Relaxed structures: P63/mmc MoTe2(0001) on Fm-3m SrO(100)

6 cells of MoTe2(0001) on 5 of SrO(100), with [11-20] along [011]; the film is strained by +2.7% and −1.2% in the plane and −0.4% along its normal. The learned potential PET-MAD placed the film on the substrate, for up to three pairs of terminations. DFT then relaxed up to 6 Å on each side of the interface, with the rest of the substrate held and the rest of the film rigid, and the same atoms of each slab alone.

The interface (24 Mo, 35 O, 35 Sr and 48 Te atoms), relaxed in r2SCAN+rVV10:
142
Lattice="3.6408 0 0 0 18.2039 0 0 0 57.6" pbc="T T F"
Sr 3.64 0 6.965
O 1.819 1.816 7.035
Sr 3.64 3.641 6.965
O 1.819 5.457 7.035
Sr 3.64 7.282 6.965
O 1.819 9.098 7.035
Sr 3.64 10.922 6.965
O 1.819 12.738 7.035
Sr 3.64 14.563 6.965
O 1.819 16.379 7.035
O 3.639 0.001 9.516
Sr 1.821 1.822 9.515
O 3.639 3.642 9.516
Sr 1.821 5.463 9.515
O 3.639 7.283 9.516
Sr 1.821 9.104 9.515
O 3.639 10.924 9.516
Sr 1.821 12.744 9.515
O 3.639 14.565 9.516
Sr 1.821 16.385 9.515
Sr 0 0 12.096
O 1.82 1.82 12.096
Sr 0 3.641 12.096
O 1.82 5.461 12.096
Sr 0 7.282 12.096
O 1.82 9.102 12.096
Sr 0 10.922 12.096
O 1.82 12.743 12.096
Sr 0 14.563 12.096
O 1.82 16.384 12.096
O 0 0 14.671
Sr 1.82 1.82 14.671
O 0 3.641 14.671
Sr 1.82 5.461 14.671
O 0 7.282 14.671
Sr 1.82 9.102 14.671
O 0 10.922 14.671
Sr 1.82 12.743 14.671
O 0 14.563 14.671
Sr 1.82 16.384 14.671
Sr 0 0 17.245
O 1.82 1.82 17.245
Sr 0 3.641 17.245
O 1.82 5.461 17.245
Sr 0 7.282 17.245
O 1.82 9.102 17.245
Sr 0 10.922 17.245
O 1.82 12.743 17.245
Sr 0 14.563 17.245
O 1.82 16.384 17.245
Sr 1.824 1.82 19.819
O 0.003 3.642 19.84
Sr 1.822 5.462 19.82
O 0.002 7.281 19.842
Sr 1.823 9.099 19.815
O 0.003 10.922 19.827
Sr 1.824 12.746 19.816
O 0.003 14.564 19.846
Sr 1.823 16.383 19.825
O 0.003 18.202 19.846
O 1.842 1.822 22.294
O 1.816 5.464 22.299
O 1.828 9.105 22.293
O 1.832 12.739 22.293
O 1.814 16.381 22.306
Sr 0.007 -0.001 22.382
Sr 0.008 3.644 22.373
Sr 3.639 7.282 22.382
Sr 0.012 10.921 22.352
Sr 0 14.562 22.389
Te 1.298 1.663 25.836
Te 3.13 4.692 25.835
Te 1.31 7.718 25.814
Te 3.123 10.773 25.828
Te 1.306 13.815 25.82
Te 3.133 16.851 25.838
Mo 3.12 2.653 27.628
Mo 1.31 5.69 27.613
Mo 3.127 8.724 27.594
Mo 1.306 11.772 27.599
Mo 3.126 14.802 27.611
Mo 1.311 17.832 27.631
Te 1.301 1.667 29.414
Te 3.13 4.702 29.401
Te 1.307 7.739 29.384
Te 3.127 10.769 29.379
Te 1.305 13.804 29.392
Te 3.131 16.833 29.409
Te 3.129 2.637 32.89
Te 1.309 5.671 32.89
Te 3.129 8.705 32.89
Te 1.309 11.739 32.89
Te 3.129 14.773 32.89
Te 1.309 17.807 32.89
Mo 1.309 1.64 34.678
Mo 3.129 4.674 34.678
Mo 1.309 7.708 34.678
Mo 3.129 10.742 34.678
Mo 1.309 13.776 34.678
Mo 3.129 16.81 34.678
Te 3.127 2.637 36.466
Te 1.307 5.671 36.466
Te 3.127 8.705 36.466
Te 1.307 11.739 36.466
Te 3.127 14.773 36.466
Te 1.307 17.807 36.466
Te 1.306 1.644 39.983
Te 3.126 4.678 39.983
Te 1.306 7.712 39.983
Te 3.126 10.746 39.983
Te 1.306 13.78 39.983
Te 3.126 16.814 39.983
Mo 3.126 2.641 41.771
Mo 1.306 5.675 41.771
Mo 3.126 8.709 41.771
Mo 1.306 11.743 41.771
Mo 3.126 14.777 41.771
Mo 1.306 17.811 41.771
Te 1.307 1.644 43.557
Te 3.127 4.678 43.557
Te 1.307 7.712 43.557
Te 3.127 10.746 43.557
Te 1.307 13.78 43.557
Te 3.127 16.814 43.557
Te 3.134 2.615 47.029
Te 1.314 5.649 47.029
Te 3.134 8.683 47.029
Te 1.314 11.717 47.029
Te 3.134 14.751 47.029
Te 1.314 17.785 47.029
Mo 1.312 1.619 48.814
Mo 3.133 4.653 48.814
Mo 1.312 7.687 48.814
Mo 3.133 10.721 48.814
Mo 1.312 13.755 48.814
Mo 3.133 16.789 48.814
Te 3.133 2.615 50.597
Te 1.313 5.649 50.597
Te 3.133 8.683 50.597
Te 1.313 11.717 50.597
Te 3.133 14.751 50.597
Te 1.313 17.785 50.597

The strained slab of P63/mmc MoTe2(0001) alone (24 Mo and 48 Te atoms), relaxed in r2SCAN+rVV10:
72
Lattice="3.6408 0 0 0 18.2039 0 0 0 38.4" pbc="T T F"
Te 1.31 1.655 6.832
Te 3.13 4.689 6.831
Te 1.311 7.725 6.83
Te 3.132 10.757 6.832
Te 1.313 13.79 6.832
Te 3.13 16.825 6.833
Mo 3.128 2.652 8.613
Mo 1.309 5.685 8.613
Mo 3.128 8.719 8.614
Mo 1.309 11.752 8.614
Mo 3.129 14.786 8.613
Mo 1.308 17.821 8.614
Te 1.309 1.655 10.397
Te 3.131 4.69 10.398
Te 1.31 7.72 10.399
Te 3.13 10.757 10.399
Te 1.312 13.79 10.399
Te 3.129 16.824 10.399
Te 3.138 2.606 13.863
Te 1.317 5.64 13.863
Te 3.138 8.674 13.863
Te 1.317 11.708 13.863
Te 3.138 14.742 13.863
Te 1.317 17.776 13.863
Mo 1.317 1.609 15.65
Mo 3.137 4.643 15.65
Mo 1.317 7.677 15.65
Mo 3.137 10.711 15.65
Mo 1.317 13.745 15.65
Mo 3.137 16.779 15.65
Te 3.136 2.606 17.439
Te 1.315 5.639 17.439
Te 3.136 8.674 17.439
Te 1.315 11.707 17.439
Te 3.136 14.742 17.439
Te 1.315 17.776 17.439
Te 1.314 1.612 20.955
Te 3.135 4.646 20.955
Te 1.314 7.68 20.955
Te 3.135 10.714 20.955
Te 1.314 13.748 20.955
Te 3.135 16.782 20.955
Mo 3.134 2.609 22.743
Mo 1.314 5.643 22.743
Mo 3.134 8.677 22.743
Mo 1.314 11.711 22.743
Mo 3.134 14.745 22.743
Mo 1.314 17.779 22.743
Te 1.315 1.613 24.53
Te 3.136 4.646 24.53
Te 1.315 7.68 24.53
Te 3.136 10.714 24.53
Te 1.315 13.748 24.53
Te 3.136 16.782 24.53
Te 3.143 2.583 28.002
Te 1.322 5.617 28.002
Te 3.143 8.651 28.002
Te 1.322 11.685 28.002
Te 3.143 14.719 28.002
Te 1.322 17.753 28.002
Mo 1.321 1.587 29.787
Mo 3.141 4.621 29.787
Mo 1.321 7.655 29.787
Mo 3.141 10.689 29.787
Mo 1.321 13.723 29.787
Mo 3.141 16.757 29.787
Te 3.141 2.583 31.57
Te 1.321 5.617 31.57
Te 3.141 8.651 31.57
Te 1.321 11.685 31.57
Te 3.141 14.719 31.57
Te 1.321 17.753 31.57
